Relaxed point defects in Sb2TeSe2 (R3m)

Each is one defect in a periodic cell, named by the atoms that it adds and removes. Nearby atoms may have rearranged, and its site needn't be the most stable one. Unless it was free, the lattice is the bulk crystal's, which may come from another functional.

Mg in place of one Sb atom (MgSb19Se20Te10, charge -1), relaxed in r2SCAN+rVV10:
50
Lattice="10.2898 -3.5645 0 -4.1159 2.3763 -9.8938 0 14.258 0" pbc="T T T"
Sb 2.052 5.928 -9.867
Sb 6.163 5.949 -9.88
Sb -0.005 9.501 -9.862
Sb -0.027 2.342 -9.795
Sb 4.145 2.344 -9.817
Sb -2.099 5.907 -9.816
Sb 4.125 9.536 -9.843
Sb 2.109 13.046 -9.833
Sb -2.044 13.097 -9.841
Te 6.148 1.075 -8.203
Te 4.165 11.9 -8.194
Te -2.138 15.479 -8.188
Te -0.026 4.756 -8.065
Te 4.09 4.763 -8.085
Te -2.094 8.324 -8.091
Te 2.032 8.32 -8.098
Te 6.158 8.331 -8.089
Te -0.012 11.868 -8.094
Te 2.066 1.173 -8.047
Se 0.025 14.259 -5.151
Se 4.171 0.006 -5.128
Se -2.032 3.56 -5.121
Se 2.09 3.559 -5.14
Se 6.169 3.563 -5.12
Se 0.017 7.131 -5.142
Se 4.15 7.137 -5.133
Se -2.047 10.682 -5.142
Se 2.071 10.698 -5.135
Se 6.174 10.713 -5.138
Sb 0.018 9.483 -3.67
Sb 6.15 -1.156 -3.634
Sb 0.004 2.368 -3.61
Sb 4.135 2.412 -3.618
Sb 8.217 2.37 -3.592
Sb 2.074 5.944 -3.627
Sb 6.168 5.957 -3.619
Sb 4.117 9.541 -3.624
Sb 8.246 9.523 -3.632
Sb 2.049 13.082 -3.596
Se 8.342 -2.44 -1.775
Se 1.982 1.137 -1.765
Se 6.179 1.208 -1.835
Se 8.229 4.736 -1.817
Se 0.012 4.758 -1.823
Se 4.112 4.758 -1.839
Se 2.05 8.309 -1.833
Se 6.18 8.342 -1.82
Se 4.123 11.896 -1.825
Se 0.011 11.993 -1.797
Mg 0.001 14.238 -0.184

Mg in place of one Sb atom (MgSb19Se20Te10, charge +1), relaxed in r2SCAN+rVV10:
50
Lattice="10.2898 -3.5645 0 -4.1159 2.3763 -9.8938 0 14.258 0" pbc="T T T"
Sb -0.001 9.525 -9.877
Sb 6.177 -1.191 -9.837
Sb 0.022 2.362 -9.763
Sb 2.045 5.914 -9.81
Sb 4.119 9.469 -9.817
Sb -2.037 13.032 -9.839
Sb 2.073 13.054 -9.841
Te 6.148 1.248 -8.198
Te 2.075 1.19 -8.056
Te 4.106 4.723 -8.102
Te -2.067 8.316 -8.117
Te 2.054 8.339 -8.083
Te 6.166 8.293 -8.099
Te -0.011 11.888 -8.066
Te 4.126 11.897 -8.062
Te -2.101 15.439 -8.066
Te -0.058 4.742 -8.048
Se 4.901 0.053 -5.168
Se 2.077 10.628 -5.169
Se -2.038 10.671 -5.166
Se 7.325 0.135 -5.135
Se 2.134 3.54 -5.132
Se 6.203 3.693 -5.105
Se -0.047 7.073 -5.149
Se 4.139 7.129 -5.145
Se 0.04 14.194 -5.149
Se 6.192 10.729 -5.013
Sb -0.044 9.424 -3.697
Sb 8.184 9.543 -3.673
Sb 0.173 2.255 -3.615
Sb 8.09 2.416 -3.592
Sb 4.237 2.453 -3.629
Sb 2.05 5.934 -3.631
Sb 6.165 6.044 -3.626
Sb 4.175 9.501 -3.62
Sb 2.001 12.864 -3.649
Mg 6.171 -1.411 -3.286
Se 2.009 1.2 -1.965
Se 8.222 -2.358 -1.868
Se 0.14 11.887 -1.935
Se 6.115 1.189 -1.786
Se 0.015 4.716 -1.828
Se 4.138 4.784 -1.845
Se 8.238 4.784 -1.823
Se 2.058 8.286 -1.798
Se 6.189 8.36 -1.795
Se 4.149 11.892 -1.827
Sb 8.232 0.014 -0.031
Sb 2.057 3.615 -0.007
Sb 0.017 7.112 -0.003
